Relaxed structures: Pnma MoO3(100) on P-62m CaP(10-10)

6 cells of MoO3(100) on 2 of CaP(10-10), with [001] along [1-210]; the film is strained by +3.1% and −2.3% in the plane and −0.9% along its normal. The learned potential PET-MAD placed the film on the substrate, for up to three pairs of terminations. DFT then relaxed up to 6 Å on each side of the interface, with the rest of the substrate held and the rest of the film rigid, and the same atoms of each slab alone.

The interface (48 Ca, 36 Mo, 108 O and 48 P atoms), relaxed in r2SCAN+rVV10:
240
Lattice="0 7.626 0 -11.4084 0 0 0 0 60.48" pbc="T T F"
Ca -8.556 5.466 7.603
Ca -2.852 5.466 7.603
P -10.304 7.566 7.637
P -6.817 7.575 7.636
P -4.599 7.566 7.637
P -1.113 7.575 7.636
Ca -5.704 2.434 7.879
Ca 0.001 2.434 7.879
P -9.682 3.79 9.723
P -7.43 3.786 9.72
P -3.978 3.79 9.723
P -1.726 3.786 9.72
Ca -8.556 1.046 9.771
Ca -2.852 1.046 9.771
Ca -5.707 6.144 9.84
Ca -0.003 6.144 9.84
Ca -5.704 2.622 11.833
Ca 0 2.622 11.833
P -10.261 0 11.983
P -6.852 0 11.983
P -4.557 0 11.983
P -1.147 0 11.983
Ca -8.556 5.176 12.143
Ca -2.852 5.176 12.143
Ca -8.556 1.363 14.025
Ca -2.852 1.363 14.025
P -10.261 3.813 14.185
P -6.852 3.813 14.185
P -4.557 3.813 14.185
P -1.147 3.813 14.185
Ca -5.704 6.451 14.352
Ca 0 6.451 14.352
P -9.674 0 16.386
P -7.439 0 16.386
P -3.97 0 16.386
P -1.734 0 16.386
Ca -5.704 2.349 16.386
Ca 0 2.349 16.386
Ca -8.556 4.9 16.386
Ca -2.852 4.9 16.386
Ca -5.704 6.451 18.421
Ca 0 6.451 18.421
P -10.261 3.813 18.588
P -6.852 3.813 18.588
P -4.557 3.813 18.588
P -1.147 3.813 18.588
Ca -8.556 1.363 18.747
Ca -2.852 1.363 18.747
Ca -8.556 5.176 20.63
Ca -2.852 5.176 20.63
P -10.261 0 20.789
P -6.852 0 20.789
P -4.557 0 20.789
P -1.147 0 20.789
Ca -5.704 2.638 20.956
Ca 0 2.638 20.956
Ca -8.556 1.087 22.991
Ca -2.852 1.087 22.991
P -9.674 3.813 22.991
P -7.439 3.813 22.991
P -3.97 3.813 22.991
P -1.734 3.813 22.991
Ca -5.704 6.162 22.991
Ca 0 6.162 22.991
Ca -5.704 2.638 25.025
Ca 0 2.638 25.025
P -10.261 0 25.192
P -6.852 0 25.192
P -4.557 0 25.192
P -1.147 0 25.192
Ca -8.556 5.176 25.351
Ca -2.852 5.176 25.351
Ca -8.552 1.372 27.231
Ca -2.852 1.363 27.228
P -10.271 3.818 27.329
P -6.827 3.821 27.328
P -4.529 3.843 27.374
P -1.159 3.844 27.383
Ca -5.674 6.453 27.613
Ca -0.018 6.456 27.623
Ca -5.631 2.275 29.438
Ca -0.043 2.259 29.441
Ca -8.534 4.99 29.439
P -9.667 0.019 29.639
P -7.426 0.045 29.598
P -3.968 0.025 29.649
P -1.76 0.042 29.632
Ca -2.828 4.996 29.716
P -10.347 3.918 31.331
P -6.679 3.956 31.339
Ca -8.522 1.667 31.748
P -4.622 3.97 31.728
P -0.992 3.975 31.733
Ca -6.291 6.596 32.235
Ca -2.764 1.209 32.312
Ca -10.568 6.494 32.407
O -8.433 7.357 32.988
O -4.323 3.082 33.084
O -1.267 3.083 33.092
O -4.372 7.404 33.13
O -1.113 7.421 33.115
O -8.467 3.178 33.345
O -0.824 5.252 34.745
O -4.668 5.242 34.774
O -8.455 5.335 34.949
Mo -4.609 7.11 34.907
O -10.39 7.184 34.904
O -6.509 7.181 34.935
Mo -0.895 7.167 34.902
Mo -8.445 7.326 34.915
Mo -4.638 3.284 35.03
Mo -0.861 3.326 35.023
Mo -8.452 3.512 35.022
O -4.608 1.45 35.097
O -0.892 1.462 35.1
O -8.452 1.451 35.174
O -10.401 3.4 35.251
O -6.513 3.391 35.26
O -2.759 3.409 35.371
O -2.748 7.12 35.35
O -4.653 3.4 37.077
O -0.853 3.414 37.068
O -4.671 7.138 37.067
O -0.822 7.137 37.066
O -8.453 7.152 37.064
O -8.457 3.355 37.152
O -10.375 1.448 37.424
O -6.537 1.446 37.425
O -2.746 1.459 37.449
O -10.347 5.267 37.423
O -6.558 5.266 37.425
O -2.754 5.275 37.469
Mo -6.56 3.337 37.714
Mo -10.351 3.366 37.714
Mo -2.751 3.395 37.713
Mo -6.553 7.147 37.714
Mo -10.352 7.175 37.713
Mo -2.746 7.196 37.705
O -10.35 3.358 39.37
O -6.548 3.358 39.37
O -2.745 3.358 39.37
O -10.35 7.171 39.37
O -6.548 7.171 39.37
O -2.745 7.171 39.37
O -8.451 1.441 39.95
O -4.648 1.441 39.95
O -0.845 1.441 39.95
O -8.451 5.254 39.95
O -4.648 5.254 39.95
O -0.845 5.254 39.95
Mo -8.453 1.565 41.619
Mo -4.65 1.565 41.619
Mo -0.847 1.565 41.619
Mo -8.453 5.378 41.619
Mo -4.65 5.378 41.619
Mo -0.847 5.378 41.619
O -8.448 3.311 41.87
O -4.646 3.311 41.87
O -0.843 3.311 41.87
O -8.448 7.124 41.87
O -4.646 7.124 41.87
O -0.843 7.124 41.87
O -10.351 1.345 42.097
O -6.548 1.345 42.097
O -2.745 1.345 42.097
O -10.351 5.158 42.097
O -6.548 5.158 42.097
O -2.745 5.158 42.097
O -8.453 1.328 43.964
O -4.65 1.328 43.964
O -0.847 1.328 43.964
O -8.453 5.141 43.964
O -4.65 5.141 43.964
O -0.847 5.141 43.964
O -10.354 3.175 44.19
O -6.552 3.175 44.19
O -2.749 3.175 44.19
O -10.354 6.988 44.19
O -6.552 6.988 44.19
O -2.749 6.988 44.19
Mo -10.355 1.108 44.442
Mo -6.552 1.108 44.442
Mo -2.749 1.108 44.442
Mo -10.355 4.921 44.442
Mo -6.552 4.921 44.442
Mo -2.749 4.921 44.442
O -10.354 1.232 46.111
O -6.551 1.232 46.111
O -2.748 1.232 46.111
O -10.354 5.045 46.111
O -6.551 5.045 46.111
O -2.748 5.045 46.111
O -8.455 3.127 46.697
O -4.652 3.127 46.697
O -0.849 3.127 46.697
O -8.455 6.94 46.697
O -4.652 6.94 46.697
O -0.849 6.94 46.697
Mo -8.451 3.009 48.363
Mo -4.648 3.009 48.363
Mo -0.845 3.009 48.363
Mo -8.451 6.821 48.363
Mo -4.648 6.821 48.363
Mo -0.845 6.821 48.363
O -8.477 1.265 48.621
O -4.675 1.265 48.621
O -0.872 1.265 48.621
O -8.477 5.078 48.621
O -4.675 5.078 48.621
O -0.872 5.078 48.621
O -10.374 3.217 48.833
O -6.571 3.217 48.833
O -2.768 3.217 48.833
O -10.374 7.03 48.833
O -6.571 7.03 48.833
O -2.768 7.03 48.833
O -8.472 3.212 50.725
O -4.67 3.212 50.725
O -0.867 3.212 50.725
O -8.472 7.025 50.725
O -4.67 7.025 50.725
O -0.867 7.025 50.725
O -10.373 1.363 50.954
O -6.57 1.363 50.954
O -2.768 1.363 50.954
O -10.373 5.176 50.954
O -6.57 5.176 50.954
O -2.768 5.176 50.954
Mo -10.366 3.429 51.209
Mo -6.563 3.429 51.209
Mo -2.76 3.429 51.209
Mo -10.366 7.242 51.209
Mo -6.563 7.242 51.209
Mo -2.76 7.242 51.209
O -10.367 3.305 52.869
O -6.564 3.305 52.869
O -2.762 3.305 52.869
O -10.367 7.118 52.869
O -6.564 7.118 52.869
O -2.762 7.118 52.869

The strained slab of Pnma MoO3(100) alone (36 Mo and 108 O atoms), relaxed in r2SCAN+rVV10:
144
Lattice="0 7.626 0 -11.4084 0 0 0 0 33.6" pbc="T T F"
O -4.707 3.303 7.04
O -0.908 3.294 7.043
O -8.512 3.478 7.045
O -4.583 7.105 7.04
O -0.784 7.107 7.038
O -8.389 7.295 7.043
Mo -4.725 3.172 8.699
Mo -0.92 3.165 8.702
Mo -8.527 3.609 8.704
Mo -4.571 6.982 8.699
Mo -0.767 6.981 8.697
Mo -8.373 7.423 8.702
O -4.661 1.423 8.952
O -0.857 1.417 8.955
O -8.447 1.54 8.962
O -4.646 5.236 8.957
O -0.844 5.234 8.952
O -8.465 5.354 8.957
O -10.375 3.379 9.184
O -6.574 3.377 9.18
O -2.769 3.367 9.185
O -10.336 7.191 9.18
O -6.535 7.194 9.182
O -2.732 7.182 9.185
O -8.474 3.395 11.061
O -4.67 3.362 11.063
O -0.868 3.366 11.062
O -8.449 7.21 11.063
O -4.646 7.178 11.063
O -0.843 7.178 11.064
O -10.376 1.441 11.297
O -6.584 1.448 11.295
O -2.769 1.484 11.305
O -10.37 5.256 11.294
O -6.575 5.262 11.297
O -2.777 5.299 11.307
Mo -10.34 3.187 11.543
Mo -6.539 3.193 11.543
Mo -2.736 3.554 11.546
Mo -10.297 7 11.543
Mo -6.495 7.006 11.543
Mo -2.691 7.367 11.546
O -10.329 3.354 13.204
O -6.527 3.354 13.204
O -2.724 3.354 13.204
O -10.329 7.167 13.204
O -6.527 7.167 13.204
O -2.724 7.167 13.204
O -8.43 1.437 13.784
O -4.627 1.437 13.784
O -0.824 1.437 13.784
O -8.43 5.25 13.784
O -4.627 5.25 13.784
O -0.824 5.25 13.784
Mo -8.431 1.561 15.453
Mo -4.629 1.561 15.453
Mo -0.826 1.561 15.453
Mo -8.431 5.373 15.453
Mo -4.629 5.373 15.453
Mo -0.826 5.373 15.453
O -8.427 3.307 15.704
O -4.625 3.307 15.704
O -0.822 3.307 15.704
O -8.427 7.12 15.704
O -4.625 7.12 15.704
O -0.822 7.12 15.704
O -10.329 1.341 15.931
O -6.527 1.341 15.931
O -2.724 1.341 15.931
O -10.329 5.154 15.931
O -6.527 5.154 15.931
O -2.724 5.154 15.931
O -8.432 1.324 17.798
O -4.629 1.324 17.798
O -0.826 1.324 17.798
O -8.432 5.137 17.798
O -4.629 5.137 17.798
O -0.826 5.137 17.798
O -10.333 3.171 18.024
O -6.531 3.171 18.024
O -2.728 3.171 18.024
O -10.333 6.984 18.024
O -6.531 6.984 18.024
O -2.728 6.984 18.024
Mo -10.334 1.103 18.276
Mo -6.531 1.103 18.276
Mo -2.728 1.103 18.276
Mo -10.334 4.916 18.276
Mo -6.531 4.916 18.276
Mo -2.728 4.916 18.276
O -10.333 1.228 19.945
O -6.53 1.228 19.945
O -2.727 1.228 19.945
O -10.333 5.04 19.945
O -6.53 5.04 19.945
O -2.727 5.04 19.945
O -8.434 3.123 20.531
O -4.631 3.123 20.531
O -0.828 3.123 20.531
O -8.434 6.936 20.531
O -4.631 6.936 20.531
O -0.828 6.936 20.531
Mo -8.43 3.004 22.197
Mo -4.627 3.004 22.197
Mo -0.824 3.004 22.197
Mo -8.43 6.817 22.197
Mo -4.627 6.817 22.197
Mo -0.824 6.817 22.197
O -8.456 1.26 22.455
O -4.653 1.26 22.455
O -0.851 1.26 22.455
O -8.456 5.073 22.455
O -4.653 5.073 22.455
O -0.851 5.073 22.455
O -10.353 3.212 22.667
O -6.55 3.212 22.667
O -2.747 3.212 22.667
O -10.353 7.025 22.667
O -6.55 7.025 22.667
O -2.747 7.025 22.667
O -8.451 3.208 24.559
O -4.649 3.208 24.559
O -0.846 3.208 24.559
O -8.451 7.021 24.559
O -4.649 7.021 24.559
O -0.846 7.021 24.559
O -10.352 1.359 24.788
O -6.549 1.359 24.788
O -2.747 1.359 24.788
O -10.352 5.171 24.788
O -6.549 5.171 24.788
O -2.747 5.171 24.788
Mo -10.345 3.425 25.043
Mo -6.542 3.425 25.043
Mo -2.739 3.425 25.043
Mo -10.345 7.238 25.043
Mo -6.542 7.238 25.043
Mo -2.739 7.238 25.043
O -10.346 3.301 26.703
O -6.543 3.301 26.703
O -2.741 3.301 26.703
O -10.346 7.114 26.703
O -6.543 7.114 26.703
O -2.741 7.114 26.703
